Relaxed surfaces of BaGeAg2S4 (I222)

Miller indices refer to the conventional cell with roughly a = 6.9 Å, b = 6.7 Å, c = 8.0 Å. A slab's termination, or an adsorbate's site, needn't be the most stable one. Unless it was free, the lattice is the bulk crystal's, which may come from another functional.

A (100) slab (6 Ag, 3 Ba, 3 Ge and 12 S atoms), relaxed in r2SCAN+rVV10:
24
Lattice="6.7472 0 0 0 7.9567 0 0 0 25.3591" pbc="T T F"
S 5.529 2.587 7.794
S 1.219 5.37 7.794
Ge 0 3.978 9.003
Ba 0 0 9.238
Ag 3.525 2.563 9.185
Ag 3.222 5.393 9.185
S 1.362 2.735 10.329
S 5.386 5.222 10.329
S 4.671 1.275 11.4
S 2.077 6.682 11.4
Ge 3.374 0 12.68
Ag 0 1.537 12.68
Ba 3.374 3.978 12.68
Ag 0 6.42 12.68
S 2.077 1.275 13.959
S 4.671 6.682 13.959
S 5.386 2.735 15.03
S 1.362 5.222 15.03
Ba 0 0 16.121
Ag 3.222 2.563 16.174
Ag 3.525 5.393 16.174
Ge 0 3.978 16.356
S 1.219 2.587 17.565
S 5.529 5.37 17.565

A (001) slab (6 Ag, 3 Ba, 3 Ge and 12 S atoms), relaxed in r2SCAN+rVV10:
24
Lattice="6.7472 0 0 0 6.946 0 0 0 26.9108" pbc="T T F"
S 5.373 1.288 8.182
S 1.374 5.658 8.182
Ag 3.374 0 8.274
Ge 0 0 9.356
Ba 3.374 3.473 9.568
S 1.248 1.323 10.68
S 5.499 5.623 10.68
Ag 3.374 0 11.272
Ag 0 3.473 11.613
S 4.652 2.157 12.212
S 2.095 4.789 12.212
Ba 0 0 13.455
Ge 3.374 3.473 13.455
S 2.095 2.157 14.699
S 4.652 4.789 14.699
Ag 0 3.473 15.297
Ag 3.374 0 15.639
S 5.499 1.323 16.23
S 1.248 5.623 16.23
Ba 3.374 3.473 17.343
Ge 0 0 17.555
Ag 3.374 0 18.637
S 1.374 1.288 18.729
S 5.373 5.658 18.729

A (101) slab (12 Ag, 6 Ba, 6 Ge and 24 S atoms), relaxed in r2SCAN+rVV10 with the first 22 atoms held:
48
Lattice="6.7472 0 0 0 10.562 0 0 0 31.4979" pbc="T T F"
S 5.467 3.085 12.327
S 2.094 8.366 12.327
Ba 3.374 0.713 13.133
Ba 0 5.994 13.133
S 2.094 3.623 13.938
S 5.467 8.904 13.938
Ag 0 2.522 14.712
Ag 3.374 7.803 14.712
S 1.28 0.235 15.591
S 4.653 5.516 15.591
Ge 3.374 3.71 15.749
Ge 0 8.991 15.749
S 4.653 1.904 15.907
S 1.28 7.185 15.907
Ag 0 4.898 16.786
Ag 3.374 10.179 16.786
S 2.094 3.798 17.56
S 5.467 9.079 17.56
Ba 0 1.426 18.365
Ba 3.374 6.707 18.365
S 5.467 4.336 19.171
S 2.094 9.617 19.171
Ba 6.716 0.028 8.342
S 5.557 2.917 8.641
S 2.069 8.346 8.653
Ag 3.516 2.118 9.697
Ag 0.187 7.139 9.655
S 1.317 4.876 10.396
S 4.631 10.127 10.443
Ge 0.015 3.106 10.499
Ge 3.35 8.281 10.467
S 1.403 1.335 10.637
S 4.737 6.569 10.556
Ag 3.501 4.411 11.493
Ag 6.695 9.42 11.656
Ag 3.321 3.281 19.842
Ag 0.127 8.29 20.005
S 4.776 0.805 20.861
S 1.363 6.132 20.942
Ge 6.723 4.421 21.031
Ge 3.388 9.595 20.999
S 1.258 2.574 21.054
S 4.691 7.826 21.102
Ag 0.143 0.021 21.801
Ag 3.561 5.562 21.842
S 5.442 4.356 22.845
S 2.184 9.784 22.857
Ba 3.343 2.111 23.156

A (100) slab (8 Ag, 4 Ba, 4 Ge and 16 S atoms), relaxed in r2SCAN+rVV10:
32
Lattice="6.946 0 0 0 7.9567 0 0 0 28.4804" pbc="T T F"
S 1.27 2.611 7.788
S 5.676 5.346 7.788
Ge 0 3.978 8.969
Ba 0 0 9.144
Ag 3.312 2.566 9.181
Ag 3.634 5.391 9.181
S 5.553 2.721 10.265
S 1.393 5.236 10.265
S 2.128 1.234 11.286
S 4.818 6.723 11.286
Ag 6.877 1.562 12.469
Ag 0.069 6.395 12.469
Ge 3.473 0 12.566
Ba 3.473 3.978 12.556
S 4.769 1.281 13.837
S 2.177 6.676 13.837
S 1.296 2.697 14.643
S 5.65 5.259 14.643
Ba 0 0 15.924
Ge 0 3.978 15.914
Ag 3.404 2.417 16.011
Ag 3.542 5.54 16.011
S 5.601 2.745 17.194
S 1.345 5.212 17.194
S 2.08 1.258 18.215
S 4.866 6.699 18.215
Ag 6.785 1.412 19.3
Ba 3.473 3.978 19.337
Ag 0.161 6.544 19.3
Ge 3.473 0 19.511
S 4.743 1.367 20.693
S 2.203 6.589 20.693
